Relaxed crystal structures

V13S24 (R-3), relaxed in r2SCAN:
{"group": "R-3", "cell": {"a": 11.543, "c": 17.379}, "sites": [["V", "3a", 0, 0, 0], ["V", "3b", 0, 0, 0.5], ["V", "9d", 0.5, 0, 0.5], ["V", "6c", 0, 0, 0.1698], ["V", "18f", 0.1377, 0.3182, 0.5024], ["S", "18f", 0.1609, 0.168, 0.5829], ["S", "18f", 0.3383, 0.0127, 0.5803], ["S", "18f", 0.4957, 0.3317, 0.5793], ["S", "18f", 0.3266, 0.4971, 0.5799]]}

V11S21 (R-3), relaxed in r2SCAN:
{"group": "R-3", "cell": {"a": 15.237, "c": 17.644}, "sites": [["V", "3a", 0, 0, 0], ["V", "3b", 0, 0, 0.5], ["V", "6c", 0, 0, 0.1707], ["V", "18f", 0.0588, 0.2336, 0.4943], ["V", "18f", 0.3899, 0.9086, 0.4976], ["V", "18f", 0.271, 0.4316, 0.5046], ["S", "18f", 0.3298, 0.3324, 0.5703], ["S", "18f", 0.0953, 0.1417, 0.5815], ["S", "18f", 0.1363, 0.3767, 0.5805], ["S", "18f", 0.3792, 0.5705, 0.5828], ["S", "18f", 0.2865, 0.0947, 0.5799], ["S", "18f", 0.4761, 0.0512, 0.5785], ["S", "18f", 0.5233, 0.2886, 0.581]]}

V17S32 (P-3m1), relaxed in r2SCAN:
{"group": "P-3m1", "cell": {"a": 13.253, "c": 5.823}, "sites": [["V", "1a", 0, 0, 0], ["V", "1b", 0, 0, 0.5], ["V", "3e", 0.5, 0, 0], ["V", "6g", 0.2677, 0, 0], ["V", "6i", 0.2502, 0.7498, 0.0065], ["S", "2d", "1/3", "2/3", 0.7626], ["S", "6i", 0.0839, 0.9161, 0.7629], ["S", "6i", 0.1666, 0.8334, 0.235], ["S", "6i", 0.4165, 0.5835, 0.2406], ["S", "12j", 0.0836, 0.4195, 0.7518]]}

V13S25 (P-3), relaxed in r2SCAN:
{"group": "P-3", "cell": {"a": 16.526, "c": 5.868}, "sites": [["V", "1a", 0, 0, 0], ["V", "1b", 0, 0, 0.5], ["V", "6g", 0.2167, 0.0026, 0.4886], ["V", "6g", 0.4002, 0.9895, 0.5121], ["V", "6g", 0.1913, 0.3976, 0.4911], ["V", "6g", 0.3882, 0.7923, 0.4964], ["S", "2d", "2/3", "1/3", 0.7548], ["S", "6g", 0.0674, 0.1343, 0.736], ["S", "6g", 0.066, 0.3349, 0.7494], ["S", "6g", 0.0683, 0.5357, 0.7413], ["S", "6g", 0.2695, 0.3373, 0.7431], ["S", "6g", 0.2666, 0.1326, 0.7352], ["S", "6g", 0.268, 0.5335, 0.7404], ["S", "6g", 0.4674, 0.133, 0.716], ["S", "6g", 0.4677, 0.3339, 0.7515]]}
